Relaxed point defects in Sc3Ga5O12 (P-1)

Each is one defect in a periodic cell, named by the atoms that it adds and removes. Nearby atoms may have rearranged, and its site needn't be the most stable one. Unless it was free, the lattice is the bulk crystal's, which may come from another functional.

O in place of one Ga atom (Ga29O73Sc18, charge -5), loosely relaxed in r2SCAN:
120
Lattice="-5.6465 1.9553 8.1173 -6.8681 5.2445 -8.0703 -10.9139 -7.2754 -0.0021" pbc="T T T"
O -11.471 1.055 -7.038
O -6.128 4.551 -6.974
Ga -12.941 -0.081 -6.372
Ga -10.956 2.698 -6.402
O -14.179 1.574 -6.311
O -14.667 -1.057 -5.753
Ga -18.185 -2.088 -5.673
Sc -16.032 0.664 -5.652
O -9.288 2.442 -5.68
O -12.016 3.386 -5.061
O -9.779 -0.449 -4.955
O -17.563 -0.544 -4.872
O -12.517 0.435 -4.558
Ga -14.463 -2.422 -4.514
Sc -5.58 2.502 -4.315
O -7.168 3.959 -4.301
Sc -13.609 2.137 -4.239
O -15.391 1.308 -3.854
O -7.553 1.307 -3.866
Ga -18.859 0.108 -3.728
Sc -8.91 2.963 -3.726
O -12.882 -2.472 -3.561
Ga -10.97 0.145 -3.639
O -9.924 4.761 -3.535
O -15.647 -3.038 -3.286
O -10.486 1.817 -2.956
O -2.792 1.947 -2.958
Ga -7.343 0.13 -2.461
O -13.139 2.846 -2.367
Sc -9.41 -2.678 -2.301
O -18.783 -1.042 -2.292
Sc -17.315 -2.7 -2.192
O -10.761 -1.019 -2.228
O -5.757 2.432 -2.11
O -8.352 3.612 -1.787
Ga -14.866 -4.572 -1.697
O -11.336 -3.588 -1.671
Ga -12.666 -1.952 -1.681
Ga -9.533 5.3 -1.704
O -21.443 -0.289 -1.577
O -5.787 -0.345 -1.612
O -13.347 -0.248 -1.612
Ga -11.505 2.55 -1.593
O -16.242 -1.232 -1.291
O -17.166 1.422 -1.321
O -8.512 0.731 -1.141
O -11.016 4.242 -0.965
O -14.148 -3.056 -0.889
O -9.01 -2.102 -0.384
Sc -17.85 -0.37 -0.429
Ga -8.039 2.398 -0.422
O -13.742 5.191 -0.409
Ga -11.261 -4.847 -0.316
Sc -10.096 -0.359 -0.283
Sc -2.35 -0.3 -0.329
Ga -16.036 2.416 -0.331
O -3.653 1.439 -0.214
O -11.388 1.411 -0.141
O -19.376 1.376 -0.046
O -17.551 -2.66 0.103
O -19.801 -1.36 0.08
Ga -15.558 -2.306 0.203
O -11.879 -1.422 0.239
O -4.134 -1.381 0.211
Sc -13.314 0.279 0.206
Sc -5.456 0.343 0.285
Ga -7.378 -2.441 0.379
Sc -21.072 0.293 0.379
O -14.414 2.041 0.423
Ga -12.122 4.853 0.397
O -9.659 -5.174 0.477
O -6.589 1.929 0.574
O -9.203 2.985 0.914
O -12.38 -4.245 1.035
O -14.912 -0.771 1.097
O -6.993 -0.793 1.147
Ga -19.324 -2.634 1.369
Ga -13.965 -5.246 1.614
O -17.575 0.209 1.595
O -9.743 0.284 1.64
O -1.995 0.325 1.578
O -15.173 -3.608 1.711
Ga -11.845 -2.569 1.678
Ga -10.729 2.004 1.709
O -12.022 3.619 1.758
O -4.706 0.972 2.231
O -12.458 1 2.257
Sc -13.86 2.632 2.329
Sc -6.045 2.713 2.345
O -10.239 -2.838 2.498
Ga -15.972 -0.124 2.455
Ga -8.138 -0.091 2.455
O -20.581 -2.001 2.617
O -18.022 -2.897 2.664
O -12.981 -1.775 2.908
O -7.621 1.545 3.196
O -13.589 -4.882 3.474
O -10.417 2.513 3.555
Ga -12.346 -0.198 3.676
Ga -4.626 -0.2 3.656
Sc -14.382 -3.01 3.781
O -8.021 -1.309 3.85
O -15.787 -1.336 3.868
O -16.245 -3.99 4.338
Ga -8.832 2.235 4.415
Sc -17.624 -2.34 4.515
Sc -9.847 -2.494 4.564
O -10.799 -0.568 4.573
O -11.753 -3.367 4.787
O -13.528 0.422 4.978
O -5.773 0.461 4.957
O -14.046 -2.474 5.748
Sc -7.32 -0.659 5.746
Ga -5.26 2.064 5.712
O -8.728 1.051 5.852
O -9.117 -1.496 6.412
Ga -10.428 -0.005 6.379
Ga -12.289 -2.829 6.506
O -17.357 -4.498 6.959
O -11.889 -1.095 7.145

O in place of one Ga atom (Ga29O73Sc18, charge +2, atomic moments summing to 0.9 μB), loosely relaxed in r2SCAN:
120
Lattice="-5.6465 1.9553 8.1173 -6.8681 5.2445 -8.0703 -10.9139 -7.2754 -0.0021" pbc="T T T"
O -11.455 0.995 -7.081
O -6.08 4.506 -6.963
Ga -10.797 2.634 -6.505
Ga -12.971 -0.07 -6.37
O -14.198 1.587 -6.299
O -14.699 -1.026 -5.858
Sc -16.101 0.642 -5.751
Ga -18.141 -2.111 -5.658
O -9.207 2.391 -5.669
O -15.107 -3.844 -5.102
O -9.796 -0.442 -4.96
O -11.806 3.305 -4.975
O -17.627 -0.492 -4.916
O -12.564 0.452 -4.543
Ga -14.596 -2.191 -4.412
Sc -5.708 2.265 -4.361
Sc -13.616 2.161 -4.279
O -7.131 3.926 -4.261
O -11.415 4.536 -4.327
O -15.396 1.233 -3.761
O -7.522 1.224 -3.804
O -10.174 4.531 -3.825
Ga -18.838 0.137 -3.654
Ga -10.989 0.137 -3.661
Sc -8.851 2.792 -3.702
O -13.009 -2.454 -3.542
O -15.795 -1.604 -3.113
O -10.486 1.796 -2.961
O -2.68 1.872 -2.936
Ga -15.26 0.001 -2.371
Ga -7.423 0.007 -2.384
O -13.161 2.798 -2.401
O -5.389 2.801 -2.403
Sc -17.336 -2.718 -2.324
Sc -9.513 -2.705 -2.312
O -18.834 -1.092 -2.243
O -10.895 -1.014 -2.213
O -8.38 3.628 -1.766
O -11.393 -3.623 -1.741
Ga -12.616 -1.965 -1.706
O -21.563 -0.447 -1.652
O -16.114 3.545 -1.679
Ga -14.65 -4.662 -1.599
O -13.606 -0.275 -1.621
O -5.804 -0.272 -1.597
Ga -11.532 2.507 -1.607
Ga -9.519 5.259 -1.529
O -16.419 0.661 -1.08
O -8.597 0.723 -1.137
O -14.125 -2.993 -0.979
O -11.044 4.21 -1.018
Ga -11.311 -4.874 -0.371
O -16.924 -2.15 -0.409
O -9.044 -2.11 -0.402
Ga -8.215 2.361 -0.359
O -13.736 5.124 -0.436
Sc -17.977 -0.409 -0.253
Sc -10.114 -0.399 -0.263
Sc -2.317 -0.34 -0.283
Ga -15.992 2.286 -0.308
O -19.278 1.33 -0.158
O -11.403 1.358 -0.155
O -3.605 1.39 -0.219
O -19.832 -1.44 0.234
O -11.961 -1.426 0.204
O -4.16 -1.407 0.218
Sc -21.142 0.326 0.295
Sc -13.253 0.307 0.3
O -9.666 -5.152 0.407
Ga -15.258 -2.367 0.35
Ga -7.423 -2.424 0.387
Sc -5.442 0.378 0.356
O -14.325 2.053 0.426
Ga -12.132 4.817 0.397
O -6.633 2.06 0.486
O -12.435 -4.291 0.988
O -9.335 3.018 0.966
O -14.84 -0.734 1.114
O -6.933 -0.825 1.206
Ga -11.901 -2.628 1.626
O -17.622 0.209 1.649
O -1.984 0.23 1.634
Ga -13.913 -5.384 1.74
O -15.137 -3.578 1.74
O -9.642 0.317 1.651
Ga -10.764 1.923 1.717
Ga -8.8 4.647 1.68
O -12.008 3.567 1.766
O -4.714 1.099 2.128
O -12.444 0.939 2.258
Sc -13.859 2.567 2.333
Sc -5.957 2.721 2.284
O -10.255 -2.838 2.432
Ga -15.984 -0.105 2.437
O -18.094 -2.903 2.463
Ga -8.106 -0.189 2.463
O -12.918 -1.873 2.978
O -13.535 -4.812 3.542
O -10.308 2.447 3.531
O -7.35 1.367 3.597
Sc -14.467 -3.002 3.728
Ga -12.413 -0.241 3.697
O -8.06 -1.373 3.85
O -15.853 -1.32 3.83
O -16.311 -3.947 4.271
Sc -17.693 -2.289 4.373
Sc -9.931 -2.323 4.382
O -10.843 -0.518 4.594
Ga -8.906 2.177 4.621
O -6.475 0.776 4.654
O -13.608 0.366 4.98
O -11.445 -3.482 5.15
Ga -5.339 2.097 5.612
O -14.133 -2.512 5.695
Sc -7.469 -0.792 5.837
O -8.822 0.927 5.942
Ga -10.514 -0.002 6.439
Ga -12.493 -2.73 6.48
O -17.336 -4.567 6.984
O -11.954 -1.082 7.155

O in place of one Ga atom (Ga29O73Sc18, charge -2, atomic moments summing to 0.9 μB), loosely relaxed in r2SCAN:
120
Lattice="-5.6465 1.9553 8.1173 -6.8681 5.2445 -8.0703 -10.9139 -7.2754 -0.0021" pbc="T T T"
O -11.472 1.002 -7.099
O -6.094 4.517 -6.955
Ga -12.948 -0.074 -6.381
Ga -10.983 2.653 -6.426
O -14.185 1.577 -6.347
O -14.648 -1.043 -5.85
Sc -16.048 0.637 -5.655
Ga -18.155 -2.1 -5.649
O -9.336 2.425 -5.633
O -12.039 3.378 -5.094
O -17.678 -0.459 -4.977
O -9.8 -0.459 -4.933
O -12.546 0.439 -4.557
Ga -14.593 -2.189 -4.375
Sc -5.729 2.292 -4.358
Sc -13.632 2.154 -4.286
O -7.146 3.914 -4.295
O -15.42 1.36 -3.901
O -7.578 1.273 -3.795
Ga -10.991 0.169 -3.658
Sc -8.936 2.976 -3.692
Ga -18.791 0.143 -3.633
O -12.982 -2.526 -3.531
O -9.942 4.746 -3.501
O -15.88 -1.771 -3.238
O -2.686 1.84 -2.956
O -10.487 1.804 -2.928
Ga -7.436 0.045 -2.414
O -5.409 2.728 -2.39
O -13.172 2.794 -2.375
Sc -17.264 -2.669 -2.333
Sc -9.486 -2.713 -2.326
O -18.753 -1.055 -2.221
O -10.895 -1.035 -2.235
O -13.401 -0.263 -1.78
O -11.351 -3.68 -1.729
Ga -12.566 -2.094 -1.704
O -8.31 3.6 -1.723
Ga -9.523 5.272 -1.671
Ga -14.671 -4.708 -1.624
O -21.439 -0.323 -1.578
O -5.816 -0.284 -1.618
Ga -11.535 2.556 -1.599
O -14.658 -0.317 -1.165
O -8.586 0.7 -1.101
O -16.603 0.814 -1.071
O -14.103 -3.05 -0.972
O -6.325 -3.013 -0.99
O -11.02 4.217 -0.937
O -16.902 -2.168 -0.357
O -9.078 -2.12 -0.419
Ga -15.992 2.337 -0.355
Ga -8.176 2.362 -0.362
O -13.782 5.114 -0.379
Ga -11.258 -4.917 -0.334
Sc -17.922 -0.398 -0.289
Sc -10.152 -0.395 -0.279
Sc -2.346 -0.37 -0.294
O -11.44 1.371 -0.163
O -3.642 1.388 -0.179
O -19.276 1.344 -0.145
O -19.811 -1.464 0.208
O -12.017 -1.444 0.171
O -4.185 -1.406 0.195
Sc -5.479 0.336 0.298
Sc -13.322 0.358 0.294
O -9.629 -5.172 0.428
Ga -15.24 -2.379 0.357
Ga -7.446 -2.418 0.379
Sc -21.081 0.304 0.352
O -6.551 2.063 0.435
Ga -12.15 4.832 0.405
O -14.354 2.1 0.459
O -12.427 -4.273 0.962
O -9.304 2.967 0.994
O -7.049 -0.753 1.108
O -14.789 -0.817 1.268
Ga -11.885 -2.616 1.631
O -9.808 0.234 1.632
O -2.002 0.253 1.617
Ga -8.775 4.642 1.641
Ga -13.9 -5.339 1.712
O -15.143 -3.674 1.733
O -17.624 0.184 1.678
Ga -10.801 1.917 1.725
O -12.049 3.577 1.77
O -4.711 0.968 2.249
O -12.519 0.954 2.256
Sc -6.09 2.658 2.324
O -18.052 -2.882 2.447
O -10.252 -2.824 2.4
Ga -8.18 -0.089 2.431
Sc -13.92 2.643 2.363
Ga -16.007 -0.119 2.471
O -20.713 -1.931 2.995
O -12.922 -1.89 2.986
O -7.657 1.546 3.141
O -13.521 -4.83 3.541
O -10.423 2.432 3.554
Sc -14.476 -3.037 3.724
Ga -12.403 -0.241 3.682
Ga -4.649 -0.233 3.677
O -8.03 -1.277 3.831
O -15.859 -1.357 3.855
O -16.316 -4.027 4.296
Sc -17.685 -2.352 4.382
Sc -9.839 -2.366 4.39
Ga -8.844 2.154 4.437
O -10.829 -0.499 4.562
O -13.6 0.375 4.976
O -5.815 0.422 4.967
O -11.493 -3.421 5.089
O -14.123 -2.508 5.682
Ga -5.272 2.03 5.698
Sc -7.358 -0.716 5.775
O -8.752 0.986 5.876
O -9.216 -1.612 6.372
Ga -10.471 -0.009 6.392
Ga -12.477 -2.736 6.488
O -17.342 -4.588 6.999

O in place of one Ga atom (Ga29O73Sc18, charge -4, atomic moments summing to 0.9 μB), loosely relaxed in r2SCAN:
120
Lattice="-5.6465 1.9553 8.1173 -6.8681 5.2445 -8.0703 -10.9139 -7.2754 -0.0021" pbc="T T T"
O -11.469 1.058 -7.044
O -6.134 4.546 -6.975
Ga -12.935 -0.067 -6.364
Ga -10.962 2.707 -6.409
O -14.178 1.582 -6.317
O -14.661 -1.05 -5.757
Ga -18.183 -2.088 -5.669
Sc -16.034 0.668 -5.663
O -9.297 2.449 -5.67
O -12.021 3.392 -5.064
O -17.549 -0.555 -4.853
O -9.78 -0.448 -4.944
O -12.517 0.444 -4.553
Ga -14.477 -2.365 -4.474
Sc -5.621 2.472 -4.281
O -7.17 3.964 -4.281
Sc -13.613 2.141 -4.241
O -15.397 1.309 -3.863
O -7.568 1.306 -3.859
Ga -18.844 0.111 -3.71
Sc -8.921 2.963 -3.722
O -12.872 -2.468 -3.583
Ga -10.972 0.15 -3.637
O -9.929 4.754 -3.516
O -15.633 -2.986 -3.231
O -2.783 1.953 -2.996
O -10.48 1.814 -2.942
Ga -7.356 0.113 -2.471
O -13.141 2.849 -2.369
Sc -9.419 -2.693 -2.303
O -18.769 -1.042 -2.267
Sc -17.322 -2.705 -2.227
O -10.791 -1.025 -2.225
O -5.737 2.425 -2.141
Ga -14.846 -4.58 -1.708
O -11.335 -3.611 -1.709
Ga -12.627 -1.947 -1.703
O -8.326 3.61 -1.749
Ga -9.528 5.292 -1.691
O -21.437 -0.303 -1.559
O -13.425 -0.29 -1.609
O -5.802 -0.342 -1.612
Ga -11.511 2.558 -1.594
O -16.192 -1.191 -1.266
O -17.14 1.376 -1.303
O -8.527 0.702 -1.142
O -14.078 -3.08 -0.897
O -11.012 4.241 -0.947
O -9.022 -2.116 -0.387
Sc -17.862 -0.334 -0.395
Ga -8.106 2.35 -0.412
O -13.756 5.186 -0.408
Ga -11.261 -4.854 -0.335
Sc -10.107 -0.384 -0.271
Sc -2.355 -0.303 -0.329
Ga -16.033 2.422 -0.337
O -11.397 1.398 -0.154
O -3.656 1.444 -0.225
O -17.245 -2.525 -0.068
O -19.363 1.356 -0.056
O -19.751 -1.413 0.122
O -11.888 -1.429 0.231
O -4.154 -1.365 0.206
Sc -13.302 0.306 0.186
Ga -15.358 -2.326 0.26
Sc -5.474 0.375 0.266
Ga -7.383 -2.426 0.377
Sc -21.076 0.288 0.389
O -14.411 2.052 0.42
Ga -12.144 4.847 0.402
O -9.658 -5.191 0.468
O -6.585 2.023 0.539
O -9.251 2.964 0.926
O -12.361 -4.264 1.039
O -7.007 -0.762 1.13
O -14.863 -0.748 1.112
Ga -8.604 4.618 1.481
Ga -13.941 -5.264 1.628
O -17.557 0.229 1.596
O -9.758 0.281 1.64
O -1.998 0.314 1.584
O -15.139 -3.618 1.729
Ga -11.844 -2.579 1.671
Ga -10.775 1.971 1.727
O -12.036 3.613 1.764
O -4.709 0.974 2.222
O -12.472 0.992 2.261
Sc -13.877 2.634 2.326
Sc -6.043 2.691 2.356
O -18.025 -2.876 2.535
O -10.234 -2.832 2.49
Ga -15.959 -0.121 2.455
Ga -8.151 -0.09 2.454
O -20.673 -1.959 2.69
O -12.981 -1.793 2.904
O -7.631 1.553 3.179
O -13.578 -4.898 3.493
O -10.423 2.512 3.554
Ga -12.361 -0.214 3.675
Ga -4.625 -0.2 3.658
Sc -14.372 -3.026 3.788
O -8.027 -1.305 3.844
O -15.788 -1.348 3.852
O -16.264 -3.99 4.327
Ga -8.841 2.225 4.417
Sc -9.844 -2.472 4.543
Sc -17.632 -2.329 4.457
O -10.806 -0.557 4.568
O -11.739 -3.361 4.802
O -13.545 0.41 4.974
O -5.776 0.466 4.953
O -14.056 -2.484 5.749
Sc -7.326 -0.66 5.747
Ga -5.254 2.063 5.714
O -8.735 1.047 5.852
O -9.13 -1.502 6.401
Ga -10.441 -0.002 6.38
Ga -12.308 -2.82 6.505
O -17.358 -4.51 6.956
O -11.898 -1.095 7.146

Sc in place of one O atom (Ga30O71Sc19, charge +1), loosely relaxed in r2SCAN:
120
Lattice="-5.6465 1.9553 8.1173 -6.8681 5.2445 -8.0703 -10.9139 -7.2754 -0.0021" pbc="T T T"
O -6.232 4.402 -6.961
Ga -10.952 2.652 -6.533
Ga -12.952 -0.085 -6.366
O -9.161 2.439 -5.853
O -14.698 -1.006 -5.804
Sc -16.041 0.71 -5.735
Ga -18.111 -1.943 -5.614
O -11.935 3.321 -5.137
O -9.887 -0.492 -4.926
O -17.593 -0.384 -4.88
O -12.613 0.392 -4.537
Ga -14.572 -2.219 -4.405
Sc -5.734 2.234 -4.368
O -7.101 3.909 -4.394
Sc -13.523 2.206 -4.333
O -9.751 4.759 -3.863
O -7.574 1.221 -3.844
O -15.387 1.262 -3.779
Sc -8.939 2.889 -3.687
Ga -18.809 0.197 -3.609
Ga -11.057 0.164 -3.609
O -13.007 -2.55 -3.519
O -15.775 -1.614 -3.133
O -10.526 1.818 -2.994
O -5.356 2.778 -2.457
Ga -15.264 0.012 -2.412
Ga -7.449 0.035 -2.403
O -13.235 2.698 -2.419
Sc -17.31 -2.745 -2.326
Sc -9.504 -2.706 -2.316
O -18.715 -1.058 -2.237
O -10.923 -1.049 -2.218
Ga -9.537 5.21 -2.004
O -8.093 3.414 -1.888
Ga -14.64 -4.682 -1.66
O -11.372 -3.642 -1.714
Ga -12.639 -1.997 -1.693
O -5.796 -0.259 -1.664
O -16.071 3.577 -1.693
O -13.633 -0.325 -1.635
O -21.513 -0.28 -1.484
Ga -11.528 2.755 -1.528
O -16.407 0.651 -1.084
O -8.593 0.684 -1.097
O -14.132 -3.042 -0.966
O -6.293 -3 -0.978
Ga -11.291 -4.892 -0.354
O -16.922 -2.189 -0.4
O -9.065 -2.148 -0.411
Sc -2.405 -0.251 -0.449
Ga -8.196 2.359 -0.39
O -13.834 5.182 -0.428
Sc -17.994 -0.449 -0.269
Sc -10.16 -0.416 -0.283
Ga -15.971 2.294 -0.346
O -3.664 1.426 -0.207
O -19.259 1.346 -0.148
O -11.442 1.274 -0.128
O -4.175 -1.382 0.144
Sc -10.823 4.732 0.146
O -12.001 -1.469 0.197
Sc -13.279 0.294 0.257
Sc -5.503 0.372 0.254
Ga -15.271 -2.443 0.386
Ga -7.43 -2.4 0.369
O -19.829 -1.37 0.449
Sc -21.078 0.375 0.355
O -9.693 -5.169 0.475
O -14.354 2.028 0.486
O -6.604 2.08 0.469
O -9.408 3.181 0.866
O -12.418 -4.294 0.995
O -17.092 2.922 1.014
O -14.857 -0.798 1.14
O -6.99 -0.765 1.119
Ga -13.322 4.992 1.279
O -1.923 0.235 1.525
Ga -11.888 -2.628 1.641
O -9.74 0.24 1.619
Ga -13.89 -5.353 1.707
O -7.319 -3.659 1.725
O -17.639 0.18 1.651
Ga -10.818 1.818 1.677
O -12.109 3.626 1.707
O -15.13 -3.697 1.755
Ga -19.513 -2.589 1.802
O -4.685 0.955 2.197
O -12.511 0.891 2.275
O -10.24 -2.8 2.435
Ga -16.03 -0.173 2.446
Ga -8.133 -0.099 2.422
Sc -13.929 2.384 2.443
Sc -6.046 2.616 2.359
O -17.908 -2.863 2.496
O -20.739 -1.93 3.015
O -12.933 -1.917 2.994
O -7.636 1.54 3.134
O -10.406 2.426 3.442
O -13.513 -4.851 3.548
Ga -4.59 -0.254 3.603
Sc -14.485 -3.054 3.748
Ga -12.423 -0.292 3.716
O -8.014 -1.322 3.806
O -15.843 -1.373 3.852
O -16.295 -4.055 4.307
Sc -9.848 -2.29 4.383
Ga -8.861 2.13 4.389
Sc -17.638 -2.372 4.478
O -10.83 -0.507 4.569
O -5.725 0.349 4.953
O -13.619 0.38 4.964
O -8.355 3.773 5.113
O -11.419 -3.42 5.159
O -14.112 -2.505 5.694
Ga -5.292 2.003 5.699
Sc -7.314 -0.777 5.768
O -8.757 0.947 5.806
Ga -10.457 -0.003 6.393
Ga -12.474 -2.703 6.496
O -17.387 -4.526 6.924

Sc in place of one O atom (Ga30O71Sc19, charge +3), loosely relaxed in r2SCAN:
120
Lattice="-5.6465 1.9553 8.1173 -6.8681 5.2445 -8.0703 -10.9139 -7.2754 -0.0021" pbc="T T T"
O -6.242 4.588 -6.887
Ga -10.881 2.668 -6.498
Ga -12.964 -0.068 -6.374
O -9.07 2.503 -5.854
O -14.691 -1.026 -5.842
Sc -15.991 0.714 -5.758
Ga -18.1 -1.78 -5.581
O -11.906 3.363 -5.131
O -9.898 -0.492 -4.936
O -17.567 -0.269 -4.814
O -12.611 0.43 -4.524
Ga -14.554 -2.214 -4.429
Sc -5.654 2.255 -4.371
O -7.067 3.977 -4.412
Sc -13.496 2.239 -4.325
O -7.517 1.263 -3.805
Sc -8.755 2.956 -3.775
O -15.313 1.289 -3.745
Ga -11.052 0.176 -3.618
Ga -18.834 0.263 -3.578
O -12.996 -2.507 -3.53
O -9.984 4.636 -3.482
O -10.367 1.847 -3.194
O -15.747 -1.594 -3.141
O -2.702 1.839 -2.988
O -5.357 2.802 -2.456
Ga -15.221 0.017 -2.392
Ga -7.429 0.024 -2.384
O -13.053 2.918 -2.363
Sc -17.259 -2.696 -2.318
Sc -9.521 -2.707 -2.312
O -18.695 -1.032 -2.249
O -10.928 -1.012 -2.214
Ga -10.983 3.278 -2.155
O -8.222 3.606 -1.796
O -11.387 -3.65 -1.734
Ga -12.633 -2.004 -1.702
O -16.022 3.594 -1.691
Ga -9.405 5.346 -1.686
Ga -14.634 -4.688 -1.641
O -21.415 -0.366 -1.581
O -5.783 -0.271 -1.646
O -13.624 -0.322 -1.547
O -16.385 0.673 -1.08
O -8.606 0.726 -1.138
O -14.125 -3.046 -0.956
O -6.292 -3.011 -0.954
Ga -11.249 -4.897 -0.375
O -16.901 -2.16 -0.418
O -9.064 -2.098 -0.418
Sc -2.356 -0.276 -0.381
Ga -8.172 2.366 -0.388
O -13.74 4.971 -0.386
Sc -17.953 -0.407 -0.253
Sc -10.161 -0.376 -0.308
Ga -16.007 2.315 -0.344
Sc -12.723 3.003 -0.317
O -3.602 1.397 -0.205
O -19.273 1.325 -0.125
O -11.548 1.35 -0.031
O -19.802 -1.495 0.179
O -11.96 -1.505 0.212
O -4.127 -1.392 0.151
Sc -5.473 0.372 0.259
O -9.64 -5.19 0.448
Ga -15.28 -2.459 0.383
Ga -7.432 -2.376 0.37
Sc -13.269 0.09 0.415
Sc -21.152 0.231 0.384
O -6.539 2.099 0.4
O -14.312 2.01 0.455
O -9.357 2.97 0.925
O -12.375 -4.331 1.007
O -6.979 -0.742 1.113
O -17.046 2.933 1.056
O -14.914 -0.815 1.176
Ga -13.134 5.171 1.365
O -9.774 0.166 1.629
O -1.964 0.201 1.627
Ga -8.79 4.605 1.627
Ga -13.899 -5.325 1.701
Ga -11.836 -2.67 1.664
O -17.669 0.186 1.666
Ga -10.73 1.794 1.733
O -12.203 3.575 1.694
O -15.138 -3.695 1.753
O -7.286 -3.62 1.751
O -4.681 0.994 2.186
O -12.511 0.895 2.338
Sc -6.108 2.67 2.316
O -18.07 -2.874 2.437
O -10.191 -2.804 2.45
Ga -8.145 -0.106 2.398
Ga -16.078 -0.173 2.479
Sc -13.912 2.389 2.55
O -20.744 -1.893 2.947
O -12.919 -1.921 2.976
O -7.635 1.513 3.137
O -10.396 2.432 3.488
O -13.536 -4.869 3.562
Ga -4.617 -0.18 3.571
Sc -14.499 -3.045 3.74
O -7.999 -1.321 3.798
Ga -12.401 -0.318 3.757
O -15.86 -1.377 3.853
O -16.323 -4.033 4.285
Sc -17.684 -2.35 4.398
Sc -9.845 -2.312 4.403
Ga -8.824 2.161 4.396
O -10.796 -0.506 4.595
O -5.745 0.404 4.929
O -13.624 0.392 4.962
O -11.432 -3.377 5.197
Sc -7.389 -0.6 5.638
O -14.133 -2.504 5.693
Ga -5.233 2.027 5.672
O -8.731 1 5.848
Ga -10.463 -0.012 6.424
Ga -12.52 -2.71 6.541
O -17.308 -4.594 6.972

Sc in place of one O atom (Ga30O71Sc19, charge +5), loosely relaxed in r2SCAN:
120
Lattice="-5.6465 1.9553 8.1173 -6.8681 5.2445 -8.0703 -10.9139 -7.2754 -0.0021" pbc="T T T"
O -6.297 4.465 -6.807
Ga -10.855 2.665 -6.541
Ga -12.957 -0.081 -6.397
O -9.062 2.531 -5.863
O -14.68 -1.03 -5.819
Sc -16.018 0.692 -5.779
Ga -18.201 -1.923 -5.515
O -15.109 -3.802 -5.14
O -11.808 3.349 -5.114
O -17.554 -0.363 -4.867
O -12.599 0.452 -4.55
Sc -13.51 2.302 -4.504
Ga -14.522 -2.195 -4.382
Sc -5.739 2.299 -4.37
O -7.234 3.985 -4.22
Ga -10.995 -0.029 -3.799
O -15.295 1.348 -3.798
O -7.62 1.289 -3.772
Ga -18.758 0.296 -3.652
Sc -8.987 2.858 -3.576
O -12.941 -2.458 -3.506
O -15.662 -1.541 -3.063
O -10.236 4.528 -3.056
O -10.598 1.626 -3.007
O -2.658 1.856 -2.949
Ga -7.455 0.035 -2.389
Ga -15.171 0.116 -2.429
O -5.341 2.821 -2.441
O -12.96 3.035 -2.397
Sc -17.214 -2.694 -2.323
Sc -9.475 -2.742 -2.309
O -18.604 -0.943 -2.257
O -10.896 -1.038 -2.232
Ga -12.095 1.48 -1.872
O -11.346 -3.661 -1.716
Ga -12.539 -2.027 -1.674
O -13.402 0.04 -1.702
O -16.065 3.576 -1.696
O -8.245 3.636 -1.716
Ga -9.14 5.39 -1.668
Ga -14.614 -4.655 -1.639
O -5.822 -0.256 -1.615
Sc -11.816 4.503 -1.491
O -21.692 -0.818 -1.355
O -16.306 0.682 -1.079
O -8.602 0.736 -1.114
O -14.102 -2.978 -0.988
O -13.567 5.12 -0.567
O -16.91 -2.181 -0.393
O -9.069 -2.143 -0.404
Sc -2.379 -0.209 -0.372
Ga -11.229 -4.88 -0.33
Sc -10.105 -0.41 -0.266
Ga -15.913 2.321 -0.312
Ga -8.195 2.363 -0.337
Sc -17.866 -0.374 -0.23
O -11.473 1.325 -0.164
O -3.634 1.438 -0.186
O -19.284 1.276 -0.124
O -4.115 -1.389 0.125
O -19.737 -1.473 0.203
O -11.998 -1.45 0.178
Ga -7.424 -2.372 0.345
Sc -5.483 0.377 0.283
O -9.613 -5.263 0.439
Ga -15.275 -2.496 0.374
Sc -21.173 0.151 0.516
Sc -13.284 0.234 0.463
O -14.272 2.046 0.47
O -6.584 2.075 0.47
O -9.474 3.11 0.811
O -12.389 -4.307 1.013
O -17.047 2.934 1.036
O -14.87 -0.842 1.098
O -6.976 -0.767 1.152
Ga -13.133 4.976 1.229
Ga -11.878 -2.627 1.627
O -2.03 0.223 1.644
O -9.773 0.308 1.601
Ga -13.897 -5.329 1.73
O -7.29 -3.635 1.711
O -17.633 0.183 1.689
Ga -10.799 1.946 1.68
Ga -8.791 4.631 1.676
O -15.126 -3.708 1.766
O -12.111 3.562 1.786
O -12.474 0.913 2.29
O -4.689 0.976 2.264
Sc -6.099 2.669 2.349
O -10.226 -2.819 2.407
Ga -16.011 -0.243 2.419
Ga -8.163 -0.034 2.376
Sc -13.865 2.459 2.437
O -18.082 -2.891 2.477
O -12.911 -1.897 2.984
O -15.435 1.383 3.087
O -7.611 1.52 3.207
O -10.395 2.509 3.479
O -13.532 -4.912 3.617
Ga -4.59 -0.215 3.63
Sc -14.46 -3.054 3.746
O -8.028 -1.303 3.75
Ga -12.388 -0.276 3.739
O -15.827 -1.4 3.841
O -16.291 -4.043 4.311
Sc -9.895 -2.302 4.344
Sc -17.666 -2.328 4.416
Ga -8.852 2.218 4.398
O -10.781 -0.474 4.579
O -13.601 0.373 4.98
O -5.781 0.358 5.029
O -11.414 -3.367 5.189
Sc -7.636 -0.632 5.621
O -14.13 -2.576 5.717
Ga -5.281 2.081 5.707
O -8.774 1.041 5.853
Ga -10.522 0.019 6.418
Ga -12.503 -2.742 6.559
O -17.311 -4.559 7.01
O -11.946 -1.068 7.148
